Relaxed point defects in ZnMg3O4 (Pm-3m)

Each is one defect in a periodic cell, named by the atoms that it adds and removes. Nearby atoms may have rearranged, and its site needn't be the most stable one. Unless it was free, the lattice is the bulk crystal's, which may come from another functional.

O in place of one Mg atom (Mg35O49Zn12, charge -4), loosely relaxed in r2SCAN:
96
Lattice="4.2227 8.4454 4.2227 4.2227 4.2227 -8.4454 -4.2227 8.4454 -4.2227" pbc="T T T"
O 0.595 12.028 -10.593
Zn 0.02 12.922 -8.966
O 2.149 8.462 -8.451
O 0.001 10.47 -8.453
Mg -2.07 10.566 -8.454
Mg 2.099 10.587 -8.531
Mg 2.09 14.778 -8.496
O 4.202 18.861 -8.46
Zn 0.028 8.394 -8.366
Zn 4.248 8.409 -8.378
O 2.189 12.695 -8.444
O 2.11 16.882 -8.446
Mg 2.288 6.357 -8.12
Zn 4.231 4.61 -7.847
O 1.544 6.78 -6.383
Mg 2.123 8.577 -6.366
O -2.113 10.61 -6.376
Mg -0.03 10.626 -6.387
O 2.107 10.622 -6.351
Mg 2.07 12.694 -6.377
O 3.373 5.447 -6.256
Mg 6.285 8.38 -6.334
Mg -2.194 8.517 -6.291
O -0.181 8.615 -6.333
O 4.23 8.637 -6.334
Mg 4.243 10.62 -6.338
O 0.001 12.672 -6.286
O 4.242 12.684 -6.323
Mg -0.025 14.746 -6.294
O 2.12 14.772 -6.318
Mg 4.244 14.765 -6.304
Mg 2.077 16.844 -6.338
O 4.216 16.799 -6.326
Mg 4.215 18.758 -6.324
Mg 2.375 6.325 -4.687
Zn 0.047 8.413 -4.306
Zn 4.242 8.384 -4.317
O 2.083 4.202 -4.246
Zn 0.003 4.287 -4.21
O -0.101 6.346 -4.22
O -2.061 8.498 -4.233
O 2.152 8.489 -4.242
Mg -2.112 10.581 -4.201
O 0.048 10.569 -4.235
Mg 2.129 10.578 -4.239
O 4.234 10.588 -4.209
Mg 6.373 10.567 -4.229
Zn -0.003 12.658 -4.225
O 2.116 12.672 -4.216
Zn 4.226 12.715 -4.222
O 6.318 12.67 -4.2
O -0.004 14.777 -4.208
Mg 2.072 14.79 -4.234
O 4.107 14.776 -4.248
O 2.083 16.89 -4.244
Mg -2.191 6.388 -4.107
O 4.305 6.395 -3.996
Mg 2.147 4.25 -2.169
Mg 2.143 8.391 -2.158
Mg -2.03 4.145 -2.081
O 0.074 4.194 -2.139
O -1.902 6.108 -2.095
Mg 0.076 6.278 -2.144
O 0.095 8.432 -2.133
Mg -1.896 8.499 -2.133
O 4.217 8.462 -2.086
Mg 4.205 10.532 -2.122
O 6.322 10.531 -2.123
O -1.921 10.557 -2.116
Mg 0.06 10.562 -2.138
O 2.121 10.553 -2.12
Mg 6.182 12.626 -2.113
O 0.019 12.667 -2.135
Mg 2.088 12.674 -2.099
O 4.157 12.659 -2.114
Mg -0.014 14.815 -2.062
O 2.032 14.794 -2.106
Mg 3.998 14.838 -2.082
O 2.126 6.327 -2.044
O 0.065 2.181 -0.212
O 2.127 4.234 0.027
Mg 2.115 6.334 0.023
O 0.036 6.363 0.01
Zn 0.041 8.443 0.005
O 2.118 8.456 -0.001
Zn 4.224 8.457 0.006
Mg 2.128 10.547 -0.002
O 0.032 10.553 0.003
O 4.226 10.573 -0.034
Zn 0.008 12.627 -0.021
O 2.117 12.625 -0.018
O 4.219 8.459 2.048
O 2.133 6.368 2.122
O 2.122 10.547 2.079
Mg 4.245 10.561 2.062
Mg 2.177 8.491 2.174

O in place of one Mg atom (Mg35O49Zn12, charge -3, atomic moments summing to 0.9 μB), loosely relaxed in r2SCAN:
96
Lattice="4.2227 8.4454 4.2227 4.2227 4.2227 -8.4454 -4.2227 8.4454 -4.2227" pbc="T T T"
O 0.388 12.196 -10.548
Zn -0.003 12.88 -8.767
O 2.137 8.467 -8.455
Mg -2.06 10.562 -8.458
Mg 2.108 10.582 -8.492
Mg 2.083 14.778 -8.505
Zn 0.021 8.42 -8.398
Zn 4.239 8.382 -8.361
O 0.013 10.486 -8.441
O 2.171 12.687 -8.44
O 2.113 16.885 -8.448
Mg 2.215 6.364 -8.265
Zn 4.218 4.499 -8.064
O 1.684 6.658 -6.357
Mg 2.148 8.526 -6.352
O -2.1 10.592 -6.375
Mg -0.014 10.605 -6.37
Mg 2.085 12.688 -6.366
O 3.384 5.524 -6.309
Mg 6.286 8.379 -6.338
Mg -2.166 8.502 -6.303
O -0.114 8.548 -6.331
O 4.232 8.635 -6.333
O 2.112 10.601 -6.346
Mg 4.246 10.616 -6.338
O 0.006 12.674 -6.302
O 4.246 12.684 -6.324
Mg -0.011 14.764 -6.286
O 2.128 14.774 -6.312
Mg 4.238 14.775 -6.318
O 4.228 16.832 -6.331
Mg 2.09 16.855 -6.342
Mg 4.257 18.823 -6.33
Mg 2.249 6.345 -4.458
Zn 0.024 8.439 -4.272
Zn 4.236 8.366 -4.322
O 2.111 4.211 -4.242
Zn 0.002 4.269 -4.221
O -0.049 6.347 -4.219
Mg -2.159 6.363 -4.168
O -2.09 8.468 -4.229
O 2.14 8.483 -4.228
Mg -2.134 10.568 -4.186
O 0.039 10.565 -4.236
Mg 2.133 10.572 -4.24
O 4.239 10.586 -4.208
Mg 6.371 10.554 -4.233
Zn -0.001 12.658 -4.221
O 2.124 12.677 -4.217
Zn 4.233 12.699 -4.222
O 6.343 12.664 -4.209
O 0.002 14.778 -4.214
Mg 2.096 14.79 -4.232
O 4.167 14.779 -4.239
O 2.101 16.89 -4.236
O 4.281 6.375 -3.998
Mg -2.047 4.178 -2.094
O 0.049 4.218 -2.146
Mg 2.139 4.24 -2.143
O -1.987 6.202 -2.112
Mg 0.047 6.3 -2.131
O 2.118 6.333 -2.086
O 0.064 8.432 -2.13
Mg 2.138 8.413 -2.143
Mg -1.986 8.475 -2.121
O 4.223 8.463 -2.081
Mg 4.215 10.532 -2.122
O 6.327 10.532 -2.121
O -1.932 10.552 -2.119
Mg 0.047 10.559 -2.129
O 2.121 10.557 -2.12
Mg 6.238 12.619 -2.114
O 0.026 12.672 -2.128
Mg 2.102 12.671 -2.107
O 4.188 12.663 -2.113
Mg -0.004 14.806 -2.078
O 2.075 14.79 -2.108
Mg 4.072 14.834 -2.097
O 0.048 2.165 -0.224
O 2.125 4.23 0.01
Mg 2.11 6.329 0.015
O 0.025 6.357 -0.005
Zn 0.026 8.448 -0.002
O 2.118 8.453 -0.003
Zn 4.229 8.455 0.004
O 0.033 10.555 0.005
Mg 2.124 10.553 -0.005
O 4.234 10.576 -0.026
Zn 0.001 12.639 -0.021
O 2.119 12.645 -0.015
O -0.003 14.682 -0.013
O 2.137 6.362 2.115
Mg 2.169 8.475 2.149
O 4.228 8.453 2.059
O 2.116 10.554 2.092
Mg 4.245 10.564 2.055

O in place of one Zn atom (Mg36O49Zn11, charge +2), loosely relaxed in r2SCAN:
96
Lattice="4.2227 8.4454 4.2227 4.2227 4.2227 -8.4454 -4.2227 8.4454 -4.2227" pbc="T T T"
O 2.094 10.559 -10.571
Mg 2.093 12.66 -10.57
O 2.113 14.771 -10.552
Mg 0 10.568 -10.479
O 0.002 12.653 -10.375
O 2.078 8.449 -8.452
Mg 2.105 14.764 -8.452
Mg 2.162 6.308 -8.446
O 4.224 6.434 -8.441
Zn 0.01 8.43 -8.437
O -0.011 10.537 -8.422
Mg 2.113 10.541 -8.438
O 4.223 10.525 -8.442
Zn 4.225 12.642 -8.441
Zn -0.005 12.665 -8.394
O 2.119 12.655 -8.442
O 4.219 14.734 -8.447
O 2.144 16.925 -8.445
O 4.235 20.638 -8.431
Mg 4.223 6.312 -6.383
Mg 2.116 8.434 -6.353
O 0.004 12.664 -6.371
O 4.222 16.918 -6.382
Mg 0.009 6.332 -6.34
O 2.116 6.319 -6.335
O 0.004 8.435 -6.323
Mg 6.331 8.445 -6.336
O 4.224 8.452 -6.293
O -2.115 10.542 -6.327
Mg -0.007 10.535 -6.327
Mg 4.212 10.545 -6.341
O 2.105 10.552 -6.328
O 6.346 10.561 -6.321
Mg 2.115 12.659 -6.345
O 4.214 12.653 -6.338
O 2.113 14.779 -6.344
Mg 4.227 14.765 -6.331
O 6.33 14.764 -6.337
Mg 2.132 16.898 -6.347
Mg 6.332 16.885 -6.333
O 0.011 14.755 -4.256
Mg 2.103 2.109 -4.212
Zn 0.007 4.208 -4.211
O 2.115 4.212 -4.215
Mg -2.036 6.345 -4.22
O 0.02 6.316 -4.23
Mg 2.115 6.314 -4.226
O 4.223 6.357 -4.216
O -1.94 8.432 -4.216
Zn 0.046 8.443 -4.225
O 2.074 8.442 -4.215
Zn 4.223 8.435 -4.234
Mg -2.164 10.536 -4.219
O 4.188 10.533 -4.211
O 0.004 10.578 -4.219
Mg 2.103 10.552 -4.222
Mg 6.254 10.575 -4.227
O 6.156 12.649 -4.223
Zn -0.012 12.658 -4.221
O 2.122 12.668 -4.22
Zn 4.169 12.677 -4.216
Mg 2.112 14.794 -4.234
O 4.209 14.78 -4.225
O 2.123 16.891 -4.243
Mg -0.006 14.799 -2.189
Mg -0.002 2.085 -2.059
O -0.008 4.226 -2.14
Mg 2.09 4.211 -2.103
Mg 0.005 6.319 -2.106
O 2.115 6.33 -2.114
Mg 4.22 6.329 -2.117
O 0 8.432 -2.1
Mg 2.099 8.436 -2.105
O 4.225 8.447 -2.099
Mg -0.008 10.542 -2.114
O 2.1 10.557 -2.107
Mg 4.211 10.572 -2.109
O 6.345 10.565 -2.132
O 0 12.703 -2.074
Mg 2.097 12.675 -2.089
O 4.201 12.668 -2.103
Mg 6.351 12.666 -2.129
O 2.09 14.787 -2.099
Mg 2.091 16.889 -2.093
Zn 4.228 8.454 -0.053
Zn -0.006 4.211 -0.005
O 2.153 4.231 0.004
Mg 2.103 6.323 -0.008
O 2.107 8.431 -0.008
Mg 2.113 10.542 0.006
O 4.22 10.559 -0.013
Zn -0.004 12.528 -0.003
O 2.067 12.696 0.001
O -0.004 14.981 -0.003
O 4.222 8.429 1.929
Mg 2.131 8.436 2.13

O in place of one Zn atom (Mg36O49Zn11, charge -2), loosely relaxed in r2SCAN:
96
Lattice="4.2227 8.4454 4.2227 4.2227 4.2227 -8.4454 -4.2227 8.4454 -4.2227" pbc="T T T"
Mg 0.001 10.66 -10.657
O 0.014 12.711 -10.4
Mg 2.155 6.309 -8.453
Zn -0.009 8.47 -8.458
O 2.098 8.466 -8.456
Mg 2.095 10.568 -8.467
Mg 2.085 14.766 -8.452
O -0.004 10.555 -8.448
Zn -0.004 12.671 -8.439
O 2.135 12.676 -8.432
Zn 4.228 12.657 -8.437
O 4.216 14.763 -8.442
Zn 4.199 16.744 -8.444
O 2.105 16.92 -8.444
O 3.721 19.776 -8.428
Mg 0.026 6.346 -6.365
Mg 4.221 6.291 -6.396
Mg 2.115 8.452 -6.353
O 0.002 12.677 -6.35
O 4.193 12.669 -6.353
O 2.119 6.354 -6.336
Mg -2.159 8.456 -6.285
O 0.022 8.46 -6.345
O 4.216 8.464 -6.316
O -2.102 10.566 -6.335
Mg -0.008 10.556 -6.338
O 2.103 10.57 -6.34
Mg 4.202 10.57 -6.35
O 6.3 10.554 -6.339
Mg 2.105 12.682 -6.342
O 2.105 14.796 -6.339
Mg 4.23 14.77 -6.308
O 6.331 14.787 -6.335
Mg 2.121 16.92 -6.332
O 4.216 16.89 -6.336
Mg 6.399 12.671 -6.248
Zn 0.026 4.202 -4.219
O 2.106 4.225 -4.208
O 0.071 6.329 -4.224
Mg 2.129 6.323 -4.233
Mg -1.926 6.402 -4.223
O 4.222 6.379 -4.198
Zn 4.207 8.443 -4.23
O -1.965 8.453 -4.223
Zn 0.022 8.471 -4.227
O 2.097 8.453 -4.218
Mg -2.171 10.505 -4.228
O 4.153 10.538 -4.216
O 0.015 10.591 -4.229
Mg 2.097 10.568 -4.221
Mg 6.158 10.617 -4.221
Zn -0.015 12.684 -4.209
O 2.109 12.682 -4.224
Zn 4.157 12.72 -4.212
O 6.103 12.744 -4.222
O 0.004 14.766 -4.225
Mg 2.102 14.815 -4.208
O 4.194 14.833 -4.232
O 2.124 16.906 -4.241
Mg -2.161 8.454 -2.165
Mg 6.4 12.677 -2.194
Mg 0.003 2.064 -2.06
Mg -2.113 4.241 -2.129
O 0.009 4.24 -2.117
Mg 2.103 4.22 -2.103
Mg 0.021 6.342 -2.097
O 2.121 6.342 -2.1
Mg 4.221 6.345 -2.101
O -2.069 6.357 -2.101
O 0.018 8.452 -2.09
Mg 2.108 8.452 -2.102
O 4.214 8.455 -2.099
Mg -0.008 10.547 -2.128
O -2.108 10.571 -2.108
O 2.101 10.56 -2.108
Mg 4.205 10.583 -2.088
O 6.298 10.562 -2.105
O -0.007 12.655 -2.126
Mg 2.096 12.697 -2.077
O 4.2 12.681 -2.093
O 2.152 14.802 -2.126
Mg 0.002 14.878 -2.014
O -0.001 2.22 -0.003
Zn -0.005 4.216 -0.006
O 2.125 4.238 -0.003
O 0.001 6.319 0.002
Mg 2.123 6.346 0.021
O 2.092 8.445 -0.004
Zn 4.231 8.458 -0.003
Mg 2.137 10.54 0.019
O 4.227 10.567 -0.008
Mg 6.332 10.561 -0.009
O 2.178 12.616 0.004
O 0.441 14.389 -0.02
O 4.234 8.473 1.963
Mg 2.108 4.236 2.103

O in place of one Zn atom (Mg36O49Zn11, charge -4), loosely relaxed in r2SCAN:
96
Lattice="4.2227 8.4454 4.2227 4.2227 4.2227 -8.4454 -4.2227 8.4454 -4.2227" pbc="T T T"
O 0.06 12.721 -10.417
Mg 2.137 6.535 -8.461
Zn -0.041 8.532 -8.492
O 2.117 8.534 -8.455
Mg 2.079 10.581 -8.491
Zn -0.028 12.627 -8.466
O 2.082 16.823 -8.451
O 4.223 6.481 -8.441
O 0 10.559 -8.378
O 2.128 12.663 -8.446
Mg 2.089 14.734 -8.447
O 4.226 14.723 -8.439
Zn 4.234 16.668 -8.419
Mg 4.201 19.208 -6.836
Mg 4.228 6.302 -6.394
O 4.125 12.649 -6.369
Mg 2.082 12.676 -6.353
O 2.15 6.412 -6.335
Mg -2.125 8.46 -6.301
O 0.033 8.479 -6.326
Mg 2.112 8.481 -6.336
O 4.229 8.47 -6.312
O 6.291 10.506 -6.331
O -2.093 10.571 -6.312
Mg -0.01 10.562 -6.315
O 2.105 10.569 -6.32
Mg 4.215 10.592 -6.35
O 0.005 12.67 -6.333
O 2.082 14.768 -6.348
O 4.214 16.835 -6.325
Mg 2.137 16.875 -6.309
Mg 4.259 14.723 -6.235
Mg 6.588 12.644 -5.838
Zn 0.094 4.176 -4.27
Mg 2.128 6.282 -4.269
O -0.003 14.777 -4.284
Mg 2.134 19.018 -4.272
O 2.121 4.212 -4.157
O 0.091 6.331 -4.236
O 4.214 6.341 -4.214
Mg -1.903 6.363 -4.239
O -1.971 8.44 -4.22
Zn 0.02 8.447 -4.244
O 2.103 8.449 -4.219
Zn 4.183 8.398 -4.229
Mg 6.16 10.377 -4.225
Mg -2.17 10.489 -4.227
O 4.161 10.521 -4.223
O 0.012 10.566 -4.228
Mg 2.085 10.554 -4.206
O 7.471 11.685 -4.217
Zn -0.015 12.708 -4.165
O 2.062 12.672 -4.218
Zn 4.008 12.68 -4.19
O 5.748 13.226 -4.231
Mg 2.045 14.845 -4.174
O 4.042 15.002 -4.217
O 2.081 16.939 -4.238
Mg 6.571 12.625 -2.613
Mg -2.135 8.438 -2.161
Mg 4.269 14.755 -2.199
Mg 0.024 2.097 -2.076
Mg 2.122 4.221 -2.089
O 0.044 4.253 -2.096
Mg 0.044 6.335 -2.1
O 2.127 6.335 -2.113
Mg 4.217 6.331 -2.117
O -2.031 6.365 -2.112
O 0.022 8.44 -2.097
Mg 2.119 8.433 -2.113
O 4.217 8.437 -2.14
O -2.105 10.545 -2.114
Mg 0.007 10.517 -2.131
O 2.104 10.523 -2.121
O 6.288 10.509 -2.125
Mg 4.212 10.582 -2.082
Mg -2.08 12.65 -2.131
O -0.014 12.56 -2.142
O 4.155 12.656 -2.101
O 2.155 14.814 -2.112
Mg 2.057 12.703 -1.997
Mg -0.017 15.02 -1.619
O 2.115 8.433 -0.06
O 2.136 4.237 0.004
Zn 0.022 4.258 -0.008
O 0.021 6.334 0.005
Zn 0.047 8.426 0.041
Zn 4.217 8.436 0.014
O 4.281 10.519 -0.014
O 2.346 12.469 0.018
O 0.578 14.174 -0.02
Mg 2.164 6.375 0.061
Mg 2.186 10.481 0.054
O 4.287 8.505 1.98
Mg 2.1 12.711 2.026
O 2.15 10.592 2.118

O in place of one Zn atom (Mg36O49Zn11, charge +1, atomic moments summing to 0.9 μB), loosely relaxed in r2SCAN:
96
Lattice="4.2227 8.4454 4.2227 4.2227 4.2227 -8.4454 -4.2227 8.4454 -4.2227" pbc="T T T"
O 2.095 10.565 -10.571
Mg 2.089 12.668 -10.576
O 2.114 14.782 -10.551
Mg -0.003 10.572 -10.468
O 0.007 12.647 -10.388
O 2.09 8.446 -8.453
Mg 2.101 14.76 -8.453
Mg 2.158 6.293 -8.448
O 4.223 6.425 -8.443
Zn 0.008 8.431 -8.433
O -0.006 10.527 -8.415
Mg 2.111 10.542 -8.438
O 4.221 10.53 -8.444
Zn 4.225 12.644 -8.441
Zn -0.007 12.666 -8.4
O 2.124 12.653 -8.437
O 4.22 14.74 -8.446
O 2.149 16.924 -8.448
O 4.219 19.169 -8.447
Mg 4.224 6.296 -6.381
O 0.004 12.661 -6.358
O 4.224 16.919 -6.386
Mg 0.015 6.332 -6.341
O 2.12 6.323 -6.34
Mg -2.137 8.448 -6.305
O 0.008 8.433 -6.326
Mg 2.116 8.432 -6.348
O 4.224 8.449 -6.305
Mg 6.328 8.45 -6.338
O -2.119 10.547 -6.323
Mg -0.011 10.533 -6.321
Mg 4.21 10.546 -6.337
O 2.105 10.551 -6.329
O 6.345 10.567 -6.321
Mg 2.111 12.661 -6.339
O 4.209 12.654 -6.346
Mg 6.354 12.673 -6.31
Mg 0 14.775 -6.338
O 2.116 14.784 -6.347
Mg 4.227 14.764 -6.325
O 6.327 14.781 -6.34
Mg 2.129 16.902 -6.345
O 0.004 14.754 -4.256
Mg 2.104 2.109 -4.206
Zn 0.011 4.209 -4.214
O 2.116 4.21 -4.214
O 0.028 6.304 -4.228
Mg 2.121 6.312 -4.232
Mg -2.025 6.352 -4.223
O 4.23 6.358 -4.211
O -1.94 8.43 -4.211
Zn 0.045 8.444 -4.227
O 2.087 8.44 -4.213
Zn 4.22 8.435 -4.234
Mg -2.16 10.519 -4.218
O 4.188 10.528 -4.216
O 0.009 10.582 -4.213
Mg 2.106 10.554 -4.221
Mg 6.244 10.583 -4.222
Zn -0.014 12.658 -4.224
O 2.115 12.673 -4.222
Zn 4.172 12.678 -4.213
O 6.16 12.652 -4.23
Mg 2.109 14.797 -4.235
O 4.204 14.797 -4.227
O 2.121 16.894 -4.244
Mg -0.001 14.804 -2.198
Mg -0.004 2.074 -2.062
Mg -2.111 4.227 -2.11
O -0.01 4.223 -2.132
Mg 2.093 4.21 -2.104
Mg 0.005 6.317 -2.109
O 2.115 6.33 -2.115
O 0.007 8.428 -2.093
Mg 2.104 8.439 -2.108
O 4.223 8.45 -2.1
Mg -0.01 10.537 -2.12
O 2.096 10.561 -2.103
Mg 4.208 10.575 -2.115
O 6.341 10.565 -2.126
O -0.004 12.701 -2.072
Mg 2.098 12.68 -2.095
O 4.198 12.671 -2.102
Mg 6.359 12.669 -2.139
O 2.094 14.789 -2.101
Zn -0.009 4.206 -0.008
O 2.136 4.228 0.005
Mg 2.104 6.324 -0.009
O 2.101 8.432 -0.01
Zn 4.23 8.456 -0.046
Mg 2.118 10.54 0.007
O 4.218 10.571 -0.018
Zn -0.004 12.531 -0.004
O 2.062 12.696 0.001
O 0.007 16.38 0.007
O 4.215 8.43 1.938

O in place of one Zn atom (Mg36O49Zn11, charge -1, atomic moments summing to 0.9 μB), loosely relaxed in r2SCAN:
96
Lattice="4.2227 8.4454 4.2227 4.2227 4.2227 -8.4454 -4.2227 8.4454 -4.2227" pbc="T T T"
Mg 0.012 10.619 -10.569
O 2.115 14.79 -10.55
O 0.005 12.678 -10.396
Mg 2.152 6.314 -8.453
Zn -0.004 8.462 -8.451
O 2.097 8.464 -8.452
Mg 2.109 10.561 -8.456
Mg 2.093 14.771 -8.452
O 4.22 6.437 -8.444
O -0.004 10.551 -8.437
Zn -0.003 12.678 -8.425
O 2.122 12.673 -8.439
Zn 4.226 12.658 -8.44
O 4.217 14.765 -8.444
Zn 4.209 16.757 -8.445
O 2.116 16.928 -8.446
O 3.763 19.895 -8.449
Mg 0.024 6.345 -6.357
Mg 4.222 6.296 -6.395
O 0.002 12.673 -6.36
O 4.195 12.67 -6.366
O 2.121 6.342 -6.336
Mg 2.118 8.444 -6.349
Mg -2.148 8.451 -6.279
O 0.022 8.455 -6.345
O 4.221 8.462 -6.312
Mg -0.009 10.547 -6.329
O -2.109 10.558 -6.331
O 2.104 10.563 -6.338
Mg 4.205 10.566 -6.347
O 6.32 10.56 -6.327
Mg 2.108 12.674 -6.345
Mg 6.375 12.678 -6.263
O 2.105 14.791 -6.34
Mg 4.228 14.776 -6.315
Mg 2.127 16.913 -6.342
O 4.223 16.903 -6.339
Mg 2.108 2.116 -4.222
Zn 0.019 4.205 -4.215
O 2.112 4.22 -4.21
O 0.062 6.321 -4.221
Mg 2.125 6.325 -4.232
Mg -1.94 6.393 -4.22
O 4.225 6.369 -4.207
O -1.965 8.446 -4.215
Zn 4.214 8.448 -4.235
Zn 0.024 8.468 -4.225
O 2.099 8.451 -4.215
Mg -2.169 10.502 -4.223
O 4.165 10.54 -4.217
O 0.016 10.593 -4.224
Mg 2.101 10.565 -4.223
Mg 6.181 10.639 -4.224
Zn -0.015 12.672 -4.215
O 2.11 12.684 -4.228
Zn 4.147 12.721 -4.214
O 6.085 12.755 -4.224
O 0.004 14.765 -4.236
Mg 2.104 14.815 -4.217
O 4.188 14.842 -4.231
O 2.112 16.908 -4.24
Mg -2.148 8.45 -2.161
Mg 6.376 12.674 -2.182
Mg -0.001 2.07 -2.054
Mg -2.106 4.236 -2.12
O 0.007 4.234 -2.123
Mg 2.096 4.216 -2.099
Mg 0.021 6.335 -2.095
O 2.122 6.339 -2.104
Mg 4.22 6.343 -2.108
O -2.081 6.351 -2.101
O 0.018 8.447 -2.081
Mg 2.106 8.449 -2.105
O 4.219 8.456 -2.097
Mg -0.005 10.548 -2.125
O 2.104 10.56 -2.107
Mg 4.208 10.585 -2.101
O 6.323 10.56 -2.121
O -0.001 12.673 -2.122
Mg 2.101 12.69 -2.081
O 4.197 12.679 -2.086
Mg 0.01 14.838 -2.099
O 2.138 14.797 -2.123
Zn -0.004 4.215 -0.007
O 2.129 4.238 0.001
O 0.004 6.319 0.004
Mg 2.116 6.34 0.013
O 2.102 8.444 -0.004
Zn 4.229 8.463 -0.019
Mg 2.13 10.546 0.015
O 4.229 10.562 -0.008
O 2.148 12.637 0.006
O 0.38 14.47 -0.011
O 4.223 8.447 1.957
Mg 2.107 4.235 2.106
O 2.107 10.566 2.106

O in place of one Zn atom (Mg36O49Zn11, charge -3, atomic moments summing to 0.9 μB), loosely relaxed in r2SCAN:
96
Lattice="4.2227 8.4454 4.2227 4.2227 4.2227 -8.4454 -4.2227 8.4454 -4.2227" pbc="T T T"
O 0.047 12.715 -10.387
Mg 2.143 6.433 -8.456
Zn -0.019 8.489 -8.467
O 2.111 8.493 -8.452
Mg 2.093 10.571 -8.477
O 0.004 10.553 -8.423
Zn -0.015 12.649 -8.439
O 2.139 12.668 -8.435
Mg 2.092 14.753 -8.448
O 2.089 16.852 -8.443
Mg 4.22 19.138 -6.588
Mg 4.232 6.293 -6.393
Mg 2.099 12.67 -6.35
O 4.17 12.658 -6.367
O 2.135 6.376 -6.331
Mg -2.143 8.454 -6.289
O 0.026 8.462 -6.337
Mg 2.118 8.458 -6.342
O 4.228 8.464 -6.311
O 6.318 10.532 -6.328
O -2.096 10.568 -6.331
Mg -0.006 10.551 -6.328
O 2.112 10.561 -6.328
Mg 4.226 10.577 -6.342
O 0.004 12.668 -6.344
Mg 4.247 14.748 -6.281
Mg 0.002 14.78 -6.332
O 2.101 14.771 -6.339
O 4.228 16.846 -6.312
Mg 2.144 16.883 -6.322
Mg 6.484 12.667 -6.084
Mg 2.124 6.305 -4.251
Mg 2.128 19.014 -4.255
Zn 0.05 4.196 -4.247
O 2.111 4.221 -4.201
O 0.053 6.327 -4.229
Mg -2.005 6.356 -4.231
O 4.218 6.359 -4.2
O -1.976 8.441 -4.221
Zn 0.01 8.444 -4.234
O 2.102 8.448 -4.219
Zn 4.207 8.417 -4.223
Mg -2.168 10.491 -4.229
Mg 2.1 10.55 -4.214
O 4.188 10.522 -4.22
Mg 6.238 10.455 -4.224
O 0.018 10.571 -4.231
O 7.586 11.796 -4.222
Zn -0.016 12.686 -4.187
O 2.089 12.668 -4.223
Zn 4.069 12.704 -4.207
O 5.905 13.016 -4.226
O 0.003 14.762 -4.248
Mg 2.075 14.829 -4.193
O 4.121 14.901 -4.217
O 2.112 16.921 -4.242
Mg 6.472 12.658 -2.362
Mg -2.146 8.449 -2.163
Mg 4.249 14.773 -2.151
Mg 0.015 2.073 -2.066
O 0.025 4.241 -2.115
Mg 2.109 4.218 -2.101
Mg 0.023 6.333 -2.109
O 2.125 6.338 -2.107
O -2.063 6.354 -2.109
O 0.022 8.44 -2.093
Mg 2.114 8.443 -2.108
O 4.221 8.444 -2.107
Mg 0.006 10.528 -2.13
O 2.112 10.543 -2.115
O 6.313 10.528 -2.125
O -2.098 10.56 -2.112
Mg 4.224 10.583 -2.098
O 0 12.6 -2.139
Mg -2.089 12.661 -2.122
Mg 2.083 12.688 -2.053
O 4.182 12.668 -2.096
O 2.143 14.795 -2.117
Mg 0.006 14.922 -1.858
O 0.004 2.246 0.001
Zn 0.014 4.238 -0.005
O 2.134 4.233 -0.001
O 0.015 6.32 0.002
Mg 2.146 6.353 0.04
Zn 0.021 8.43 0.021
O 2.1 8.434 -0.019
Zn 4.228 8.446 -0.007
O 0.003 10.53 0.003
Mg 2.164 10.512 0.031
O 4.257 10.551 -0.019
Zn 0.034 12.506 0.021
O 2.241 12.559 0.006
O 0.359 14.34 -0.004
O 4.272 8.486 1.946
O 2.133 10.583 2.107
Mg 2.112 12.692 2.072

Mg in place of one O atom (Mg37O47Zn12, charge +2), loosely relaxed in r2SCAN:
96
Lattice="4.2227 8.4454 4.2227 4.2227 4.2227 -8.4454 -4.2227 8.4454 -4.2227" pbc="T T T"
Mg 0.03 10.56 -10.572
O 0.024 12.676 -10.525
Mg 2.145 12.671 -10.46
Zn 0.072 8.471 -8.543
O 0.011 10.559 -8.466
O 2.134 16.908 -8.454
O 2.134 8.447 -8.444
Mg 2.13 10.557 -8.43
Zn 0.013 12.686 -8.417
O 2.108 12.66 -8.432
Zn 4.233 12.659 -8.43
Mg 2.116 14.78 -8.439
Zn 3.797 4.531 -8.147
Mg -1.868 8.628 -6.735
O 2.122 6.316 -6.355
O 0.047 8.465 -6.399
O -2.074 10.569 -6.368
O 2.116 14.778 -6.356
Mg 4.211 14.759 -6.353
Mg 2.112 16.895 -6.388
O 4.257 16.891 -6.375
Mg 0.006 6.353 -6.315
Mg 4.245 6.404 -6.267
Mg 2.109 8.461 -6.309
O 4.228 8.462 -6.327
Mg 6.331 8.451 -6.318
Mg 0.053 10.598 -6.33
O 2.118 10.571 -6.332
Mg 4.216 10.567 -6.322
O 0.01 12.681 -6.331
Mg 2.118 12.673 -6.337
O 4.216 12.668 -6.329
Mg 6.308 12.662 -6.338
O 6.351 14.74 -6.296
Mg 6.364 16.802 -6.285
O 2.126 16.909 -4.367
Mg 2.111 14.781 -4.283
O 2.134 4.224 -4.223
O 0.05 6.269 -4.207
O 4.225 6.348 -4.22
Mg 2.11 6.362 -4.213
Zn -0.258 8.448 -4.222
O 2.063 8.437 -4.235
Zn 4.19 8.461 -4.222
Mg 2.088 10.521 -4.225
Mg 6.302 10.548 -4.226
O -0.005 10.575 -4.224
O 4.206 10.557 -4.223
Mg -2.077 10.656 -4.214
Zn 0.011 12.67 -4.233
O 2.101 12.691 -4.199
Zn 4.154 12.663 -4.217
O 6.206 12.67 -4.218
O 0.024 14.799 -4.216
O 4.184 14.807 -4.213
Mg 6.231 14.855 -4.213
Mg -1.865 5.927 -4.043
O 6.348 10.593 -2.151
Mg -0.056 14.706 -2.182
Mg 0.032 2.099 -2.106
O 0.015 4.203 -2.109
Mg 2.132 4.239 -2.111
O -2.074 6.294 -2.102
Mg 0.055 6.339 -2.073
O 2.127 6.332 -2.101
Mg 4.229 6.346 -2.123
O -0.003 8.432 -2.094
Mg 2.093 8.437 -2.145
O 4.219 8.446 -2.141
Mg 0.009 10.537 -2.111
O 2.109 10.528 -2.119
Mg 4.204 10.533 -2.134
O -2.106 10.557 -2.114
Mg 2.106 12.6 -2.115
O 0.016 12.67 -2.098
O 4.182 12.675 -2.083
Mg 6.232 12.676 -2.039
O 2.109 14.885 -2.004
Mg 1.302 16.192 -0.691
Zn 4.221 8.44 -0.053
Mg 6.364 10.606 -0.09
O 0.026 2.154 0.012
O 2.124 4.249 0.01
Zn 0.013 4.258 0.014
O 0.016 6.336 0.012
Mg 2.118 6.347 -0.004
O 2.141 8.436 0.019
O -0.001 10.53 -0.001
Mg 2.114 10.5 -0.004
O 4.257 10.515 0.002
O 2.126 12.519 0.016
Zn -0.006 12.626 -0.009
Zn 4.297 12.569 0.021
O 0.094 14.839 -0.002
O 2.127 6.346 2.126
O 4.316 8.446 2.184
